Relaxed surfaces of CsZn4SbTe3O16 (P-1)

Miller indices refer to the conventional cell with roughly a = 10.6 Å, b = 6.1 Å, c = 11.0 Å, alpha = 73.8°, beta = 90.7°, gamma = 90.0°. A slab's termination, or an adsorbate's site, needn't be the most stable one. Unless it was free, the lattice is the bulk crystal's, which may come from another functional.

A (110) slab (8 Cs, 128 O, 8 Sb, 24 Te and 32 Zn atoms), relaxed in PBEsol with the first 74 atoms held:
200
Lattice="12.2234 0 0 -3.302 21.5999 0 0 0 26.6897" pbc="T T F"
Te 6.144 2.392 11.693
Te 4.493 13.192 11.693
Zn -1.032 7.633 11.816
Zn -2.683 18.433 11.816
O 6.507 4.223 11.921
O 4.855 15.023 11.921
Zn 2.434 2.339 12.071
O -0.547 10.059 12.126
Zn 0.783 13.139 12.071
O -2.198 20.859 12.126
Te -0.187 4.103 12.246
Cs 3.742 6.038 12.204
Te 7.672 7.972 12.163
Te -1.838 14.903 12.246
Cs 2.091 16.837 12.204
Te 6.021 18.772 12.163
O 8.032 2.016 12.283
Zn 5.051 9.736 12.338
O 6.381 12.816 12.283
Zn 3.4 20.536 12.338
O 0.978 7.852 12.487
O -0.673 18.652 12.487
Zn 8.517 4.442 12.592
Zn 6.866 15.242 12.592
Te 1.34 9.683 12.715
Te -0.311 20.483 12.715
O 3.228 0.72 13.035
O 1.577 11.52 13.035
O 10.418 4.179 13.231
O 8.208 6.359 13.218
O 6.037 8.112 13.161
O 8.767 14.979 13.231
O 6.557 17.159 13.218
O 4.386 18.912 13.161
O 0.42 2.533 13.259
O 3.218 9.26 13.345
O -1.231 13.333 13.259
O 1.567 20.06 13.345
O 8.538 8.928 13.642
O 6.887 19.728 13.642
O 5.841 2.152 13.676
O 0.786 5.105 13.691
O 4.19 12.952 13.676
O -0.865 15.905 13.691
O 2.997 3.272 13.777
O 10.867 7.377 13.752
O 1.346 14.072 13.777
O 9.216 18.177 13.752
O 5.823 10.693 13.949
O 4.172 21.493 13.949
Te 7.741 1.733 14.235
Te 6.09 12.533 14.235
Zn 0.47 7.018 14.391
Zn -1.181 17.818 14.391
O 8.127 3.574 14.467
O 6.476 14.374 14.467
Zn 4.012 1.758 14.643
Zn 2.361 12.558 14.643
Sb 9.207 7.311 14.736
O 0.98 9.429 14.68
Sb 7.556 18.111 14.736
O -0.671 20.229 14.68
Cs 0 0 14.782
Sb 1.365 3.489 14.828
Cs -1.651 10.8 14.782
Sb -0.286 14.289 14.828
O 9.592 1.371 14.884
Zn 6.56 9.042 14.92
O 7.941 12.171 14.884
Zn 4.909 19.842 14.92
O 2.445 7.226 15.096
O 0.794 18.026 15.096
Zn 10.103 3.782 15.173
Zn 8.452 14.582 15.173
Cs 10.368 0.924 7.876
Cs 8.429 11.886 8.038
O 0.424 10.43 8.368
O -2.337 21.56 8.416
O 4.586 1.321 8.479
O -0.501 3.981 8.476
O 7.965 8.61 8.523
O 2.976 12.111 8.469
O -2.112 14.603 8.495
O 8.509 17.011 8.541
O 6.353 19.48 8.52
O 5.846 10.506 8.565
O 4.319 21.399 8.587
O 2.827 3.537 8.71
O 10.074 6.444 8.667
O 1.219 14.343 8.7
O 3.727 15.526 8.93
O 5.358 4.724 8.951
Te 2.927 13.84 9.147
Te 4.538 3.052 9.157
Zn 9.734 8.271 9.318
Zn 7.906 18.645 9.263
Zn 5.942 0.215 9.436
Zn -0.571 13.896 9.45
Zn 1.011 3.21 9.475
Zn 4.142 10.851 9.473
Sb 6.412 8.976 9.561
O 10.139 10.253 9.617
Sb 4.798 19.827 9.563
Sb 10.526 4.899 9.681
Sb 8.909 15.555 9.669
O 6.49 2.519 9.809
O 4.862 13.353 9.817
O -0.556 8.346 9.995
O -2.521 19.396 9.989
Zn 6.93 5.122 10.099
Te -0.217 10.294 10.096
Zn 5.285 15.883 10.092
Te -1.85 21.176 10.127
O 4.64 8.972 10.383
O -0.11 12.206 10.442
O 3.029 19.821 10.367
O 1.512 1.449 10.537
O 8.764 4.6 10.479
O 7.128 15.393 10.482
O 6.722 7.065 10.672
O 5.092 17.881 10.654
O -0.014 20.736 10.724
O 11.115 3.198 10.848
O 1.667 9.935 10.808
O 9.433 13.956 10.9
O 4.267 2.867 11.129
O 2.624 13.669 11.123
O -0.679 5.726 11.219
O 9.293 7.786 11.228
O -2.324 16.513 11.185
O 7.639 18.583 11.232
O 1.465 4.021 11.27
O 7.211 9.641 11.264
O -0.194 14.795 11.266
O 5.606 20.459 11.276
O 5.812 0.552 11.441
O 4.179 11.352 11.435
Te 1.144 19.911 15.308
Te 2.769 9.114 15.356
O 4.696 0.176 15.716
O 3.039 11.008 15.738
O -0.331 3.331 15.786
O -2.004 14.095 15.799
O 5.906 18.342 15.783
O 2.159 1.885 15.885
O 9.695 5.682 15.891
O 7.676 7.71 15.907
O 4.663 8.681 15.878
O 0.534 12.734 15.941
O 8.059 16.465 15.895
O 3.036 19.465 15.895
O 7.385 1.51 16.172
O 10.302 8.209 16.182
O 5.781 12.405 16.199
O 8.52 19.017 16.246
O 2.191 4.425 16.401
O 0.454 15.247 16.407
O 0.227 6.685 16.573
O -1.473 17.615 16.635
Te 9.309 1.194 16.804
Te 7.602 11.765 16.789
O 5.637 20.92 16.81
Zn 2.214 6.419 16.896
O 6.853 10.024 16.937
Zn 0.473 17.126 16.884
Cs 6.765 4.67 17.1
O 2.161 8.907 17.112
O 9.373 3.043 17.196
O 0.795 19.71 17.199
Te 10.732 6.558 17.342
Zn 8.744 8.929 17.325
O 9.2 10.926 17.306
Te 8.99 17.43 17.348
Cs 5.111 15.488 17.382
O 11.009 1.048 17.526
O 8.032 13.455 17.485
Zn 6.326 19.172 17.545
Te 2.614 2.705 17.604
O 4.358 3.225 17.576
Zn 11.548 3.191 17.723
Te 0.949 13.517 17.69
Zn 9.961 14.225 17.729
Zn 4.417 0.116 17.792
Zn 2.616 10.693 17.821
Te 2.809 19.164 17.848
Te 4.867 8.331 17.854
O 2.548 14.34 17.878
O 3.768 6.814 17.979
O 1.994 17.513 18.075
O 10.98 5.035 18.345
O 4.517 18.659 18.295
O 2.93 1.025 18.396
O 9.325 15.934 18.382
O 9.565 7.471 18.498
O 1.325 11.869 18.465
O 7.656 18.085 18.502
O 1.11 3.09 18.599
O 4.167 9.857 18.645
O -0.604 13.856 18.635
O 2.638 20.816 18.673

A (-111) slab (8 Cs, 128 O, 8 Sb, 24 Te and 32 Zn atoms), relaxed in PBEsol with the first 74 atoms held:
200
Lattice="12.2219 0 0 -3.3 21.5997 0 0 0 26.6911" pbc="T T F"
Te 1.341 9.683 11.688
Te -0.309 20.483 11.688
Zn 8.545 4.425 11.829
Zn 6.895 15.224 11.829
O 0.972 7.855 11.928
O -0.678 18.655 11.928
O 8.033 2.014 12.12
Zn 5.016 9.679 12.06
O 6.383 12.814 12.12
Zn 3.366 20.479 12.06
Te -0.184 4.102 12.152
Te 7.669 7.973 12.244
Te -1.834 14.902 12.152
Te 6.019 18.773 12.244
Zn 2.469 2.395 12.336
O -0.548 10.06 12.276
Zn 0.819 13.195 12.336
O -2.198 20.86 12.276
O 6.514 4.22 12.468
O 4.864 15.02 12.468
Zn -1.06 7.65 12.567
Zn -2.71 18.45 12.567
Te 6.145 2.391 12.708
Te 4.495 13.191 12.708
O 5.914 0.552 13.017
O 4.264 11.352 13.017
O 1.438 3.967 13.172
O -0.712 5.724 13.214
O 9.286 7.898 13.233
O 7.05 9.543 13.246
O -0.212 14.767 13.172
O -2.362 16.524 13.214
O 7.636 18.698 13.233
O 5.4 20.342 13.246
O 4.272 2.8 13.346
O 2.622 13.6 13.346
O 11.156 3.147 13.625
O 9.506 13.946 13.625
O 6.707 6.978 13.689
O 1.65 9.908 13.677
O 5.057 17.778 13.689
O 0 20.708 13.677
O 8.836 4.7 13.755
O 4.472 8.81 13.798
O 7.186 15.5 13.755
O 2.822 19.61 13.798
O 1.67 1.379 13.929
O 0.02 12.179 13.929
Te -0.254 10.342 14.228
Te -1.904 21.142 14.228
Zn 6.988 5.073 14.362
O -0.634 8.498 14.449
Zn 5.339 15.873 14.362
O -2.284 19.298 14.449
Zn 3.506 10.374 14.645
Zn 1.856 21.174 14.645
O 6.503 2.647 14.672
Sb 10.501 4.765 14.731
O 4.853 13.447 14.672
Sb 8.851 15.564 14.731
Cs 9.136 1.275 14.776
Cs 2.2 6.675 14.776
Sb 6.121 8.585 14.821
Cs 7.486 12.075 14.776
Cs 0.55 17.475 14.776
Sb 4.471 19.385 14.821
Zn 0.893 2.976 14.906
O 10.118 10.703 14.88
Zn -0.757 13.776 14.906
O 8.468 21.502 14.88
O 5.033 4.852 15.102
O 3.383 15.652 15.102
Zn 9.633 8.277 15.189
Zn 7.983 19.077 15.189
O 6.987 1.784 8.389
O -0.449 3.456 8.513
O 7.923 7.959 8.479
O 2.948 10.728 8.474
O -1.998 14.323 8.469
O 6.227 18.819 8.501
O 1.246 21.514 8.456
O 1.696 1.591 8.557
O 9.622 5.573 8.65
O 0.087 12.401 8.571
O 7.88 16.414 8.622
O 4.66 8.452 8.715
O 2.984 19.246 8.739
Cs 8.247 21.521 8.8
O 2.137 7.331 8.935
Cs 10.053 10.654 8.914
O 0.476 18.11 8.936
Te 2.955 9.001 9.161
Zn 8.454 14.658 9.236
Te 1.274 19.796 9.155
Zn 9.991 3.761 9.301
Zn 6.495 8.889 9.432
O 7.856 12.489 9.4
Zn 3.366 1.178 9.459
Sb 1.115 3.126 9.543
Zn 1.71 11.947 9.478
Sb -0.491 13.95 9.543
Zn 4.809 19.762 9.46
O 9.57 1.803 9.616
Sb 9.174 7.107 9.671
Sb 7.495 17.939 9.66
Cs 5.227 5.153 9.805
O 1.003 9.532 9.798
O -0.671 20.301 9.805
O 6.263 14.461 9.889
Cs 3.499 16.152 9.91
O 8.027 3.736 10.005
Te 7.713 1.773 10.088
Zn 0.591 6.936 10.132
Zn -1.077 17.76 10.122
O 5.843 10.719 10.209
Te 6.186 12.593 10.209
O 2.899 3.157 10.339
O 10.939 7.484 10.431
O 1.278 13.984 10.369
O 9.27 18.25 10.438
O 4.281 21.458 10.392
O 0.753 5.004 10.654
O -0.913 15.82 10.675
O 5.812 2.17 10.802
O 8.6 8.849 10.826
O 4.21 12.907 10.759
O 6.968 19.647 10.842
O 3.219 9.217 11.115
O 1.557 20.015 11.112
O 0.312 2.441 11.239
O 10.418 4.3 11.207
O 8.109 6.327 11.204
O 6.029 8.123 11.228
O -1.315 13.244 11.227
O 8.744 14.977 11.195
O 6.472 17.113 11.206
O 4.382 18.863 11.246
O 3.287 0.729 11.41
O 1.661 11.531 11.427
Te 3.027 13.785 15.307
Te 4.712 2.969 15.36
O 2.71 11.934 15.592
O 4.431 1.091 15.731
O -1.699 15.333 15.738
O 7.811 8.62 15.769
O 5.569 10.279 15.85
O 6.187 19.544 15.774
O 2.813 3.432 15.86
O -0.18 4.353 15.866
O 10.001 6.381 15.868
O 1.14 14.255 15.868
O 8.332 17.199 15.868
O 3.762 20.997 15.894
O 9.41 3.867 16.166
O 0.096 10.6 16.159
O 7.901 14.654 16.225
O -1.594 21.3 16.173
O 5.172 7.677 16.371
O 3.689 18.399 16.354
O 7.262 5.391 16.547
O 5.663 16.031 16.61
O 3.085 9.46 16.672
Te 12.102 0.293 16.789
Te 10.394 10.885 16.798
O -1.513 12.768 16.756
O 0.619 2.056 16.908
Zn 3.755 16.516 16.927
Zn 5.337 5.552 16.955
O 5.34 3.172 17.111
O 10.282 9.027 17.136
O 3.366 13.902 17.189
O 1.452 19.661 17.233
O 10.508 1.158 17.299
Zn 10.954 3.139 17.32
Te 8.981 5.535 17.335
Te 7.42 16.239 17.338
Te 4.83 9.468 17.438
O 8.303 20.208 17.425
O 8.677 11.016 17.511
Zn 2.729 11.56 17.575
Zn -2.064 14.611 17.561
Te 3.147 20.211 17.568
Zn 8.145 8.912 17.696
Zn 6.36 19.412 17.709
Zn 4.808 1.388 17.839
Te 2.564 3.796 17.838
Te 1.413 14.431 17.847
O 3.705 5.287 17.936
O 2.237 16.084 18.102
O 8.675 7.045 18.336
O -0.281 14.942 18.33
O 7.017 17.721 18.367
O 6.116 0.211 18.456
O 10.096 4.579 18.495
O 6.3 9.038 18.48
O 4.314 10.939 18.467
O 1.44 12.701 18.528
O 8.719 15.566 18.505
O 3.278 2.279 18.624
O 4.648 19.767 18.567

A (-111) slab (8 Cs, 128 O, 8 Sb, 24 Te and 32 Zn atoms), relaxed in PBEsol with the first 74 atoms held:
200
Lattice="12.2219 0 0 -3.3 21.5997 0 0 0 26.6911" pbc="T T F"
Te 1.341 9.683 11.688
Te -0.309 20.483 11.688
Zn 8.545 4.425 11.829
Zn 6.895 15.224 11.829
O 0.972 7.855 11.928
O -0.678 18.655 11.928
O 8.033 2.014 12.12
Zn 5.016 9.679 12.06
O 6.383 12.814 12.12
Zn 3.366 20.479 12.06
Te -0.184 4.102 12.152
Te 7.669 7.973 12.244
Te -1.834 14.902 12.152
Te 6.019 18.773 12.244
Zn 2.469 2.395 12.336
O -0.548 10.06 12.276
Zn 0.819 13.195 12.336
O -2.198 20.86 12.276
O 6.514 4.22 12.468
O 4.864 15.02 12.468
Zn -1.06 7.65 12.567
Zn -2.71 18.45 12.567
Te 6.145 2.391 12.708
Te 4.495 13.191 12.708
O 5.914 0.552 13.017
O 4.264 11.352 13.017
O 1.438 3.967 13.172
O -0.712 5.724 13.214
O 9.286 7.898 13.233
O 7.05 9.543 13.246
O -0.212 14.767 13.172
O -2.362 16.524 13.214
O 7.636 18.698 13.233
O 5.4 20.342 13.246
O 4.272 2.8 13.346
O 2.622 13.6 13.346
O 11.156 3.147 13.625
O 9.506 13.946 13.625
O 6.707 6.978 13.689
O 1.65 9.908 13.677
O 5.057 17.778 13.689
O 0 20.708 13.677
O 8.836 4.7 13.755
O 4.472 8.81 13.798
O 7.186 15.5 13.755
O 2.822 19.61 13.798
O 1.67 1.379 13.929
O 0.02 12.179 13.929
Te -0.254 10.342 14.228
Te -1.904 21.142 14.228
Zn 6.988 5.073 14.362
O -0.634 8.498 14.449
Zn 5.339 15.873 14.362
O -2.284 19.298 14.449
Zn 3.506 10.374 14.645
Zn 1.856 21.174 14.645
O 6.503 2.647 14.672
Sb 10.501 4.765 14.731
O 4.853 13.447 14.672
Sb 8.851 15.564 14.731
Cs 9.136 1.275 14.776
Cs 2.2 6.675 14.776
Sb 6.121 8.585 14.821
Cs 7.486 12.075 14.776
Cs 0.55 17.475 14.776
Sb 4.471 19.385 14.821
Zn 0.893 2.976 14.906
O 10.118 10.703 14.88
Zn -0.757 13.776 14.906
O 8.468 21.502 14.88
O 5.033 4.852 15.102
O 3.383 15.652 15.102
Zn 9.633 8.277 15.189
Zn 7.983 19.077 15.189
O 6.983 1.775 8.388
O -0.44 3.466 8.511
O 7.921 7.966 8.478
O 2.946 10.728 8.472
O -1.999 14.327 8.469
O 6.227 18.821 8.503
O 1.248 21.51 8.456
O 1.693 1.579 8.565
O 9.618 5.577 8.648
O 0.085 12.402 8.57
O 7.88 16.416 8.623
O 4.657 8.452 8.715
O 2.987 19.241 8.742
Cs 8.235 21.526 8.762
O 2.132 7.333 8.935
Cs 10.052 10.651 8.92
O 0.477 18.108 8.937
Te 2.953 9 9.16
Zn 8.452 14.658 9.236
Te 1.277 19.793 9.156
Zn 9.993 3.763 9.297
Zn 6.493 8.889 9.432
O 7.857 12.494 9.402
Zn 3.366 1.174 9.459
Sb 1.116 3.121 9.542
Zn 1.706 11.943 9.477
Sb -0.492 13.952 9.543
Zn 4.81 19.768 9.463
O 9.562 1.797 9.595
Sb 9.172 7.108 9.669
Sb 7.496 17.941 9.661
Cs 5.239 5.144 9.791
O 1.002 9.536 9.798
O -0.67 20.299 9.806
O 6.261 14.463 9.889
Cs 3.5 16.153 9.907
O 8.02 3.735 10.015
Te 7.711 1.774 10.087
Zn 0.587 6.931 10.133
Zn -1.077 17.762 10.121
O 5.842 10.721 10.207
Te 6.186 12.594 10.208
O 2.902 3.154 10.336
O 10.937 7.485 10.433
O 1.277 13.984 10.368
O 9.27 18.248 10.441
O 4.281 21.458 10.399
O 0.757 5.005 10.66
O -0.913 15.82 10.675
O 5.808 2.165 10.802
O 8.6 8.85 10.828
O 4.209 12.908 10.76
O 6.969 19.648 10.843
O 3.219 9.218 11.115
O 1.557 20.012 11.114
O 0.315 2.44 11.241
O 10.418 4.292 11.207
O 8.107 6.328 11.204
O 6.028 8.125 11.229
O -1.315 13.244 11.227
O 8.744 14.978 11.195
O 6.473 17.113 11.206
O 4.382 18.861 11.247
O 3.289 0.728 11.412
O 1.66 11.532 11.428
Te 3.027 13.784 15.307
Te 4.712 2.968 15.358
O 2.71 11.933 15.592
O 4.433 1.088 15.735
O -1.698 15.334 15.738
O 7.81 8.618 15.771
O 6.187 19.56 15.774
O 2.816 3.43 15.862
O -0.18 4.351 15.867
O 10.002 6.381 15.869
O 5.569 10.277 15.852
O 1.141 14.253 15.869
O 8.33 17.199 15.868
O 3.719 20.977 15.909
O 9.41 3.867 16.167
O 0.095 10.6 16.16
O 7.902 14.653 16.225
O -1.591 21.299 16.172
O 5.171 7.676 16.372
O 3.703 18.394 16.359
O 7.263 5.39 16.547
O 5.663 16.026 16.613
O 3.085 9.459 16.678
Te 12.106 0.295 16.788
Te 10.394 10.885 16.798
O -1.515 12.768 16.756
O 0.624 2.056 16.91
Zn 5.337 5.567 16.95
Zn 3.754 16.51 16.931
O 5.344 3.17 17.109
O 10.281 9.027 17.136
O 3.366 13.9 17.189
O 10.511 1.158 17.298
Zn 10.955 3.142 17.321
Te 8.982 5.534 17.335
Te 7.42 16.238 17.339
Te 4.831 9.468 17.44
O 1.484 19.531 17.412
O 8.312 20.209 17.427
O 8.677 11.012 17.513
Zn 2.732 11.56 17.575
Zn -2.064 14.612 17.562
Te 3.16 20.179 17.604
Zn 8.146 8.907 17.697
Zn 6.383 19.422 17.71
Zn 4.827 1.391 17.84
Te 2.573 3.793 17.841
Te 1.413 14.428 17.849
O 3.711 5.287 17.936
O 2.239 16.078 18.108
O 8.674 7.044 18.337
O -0.281 14.938 18.332
O 7.021 17.721 18.364
O 6.113 0.197 18.458
O 10.096 4.58 18.498
O 6.301 9.036 18.482
O 4.318 10.94 18.468
O 1.441 12.697 18.528
O 8.718 15.563 18.506
O 3.293 2.278 18.625
O 4.683 19.775 18.582
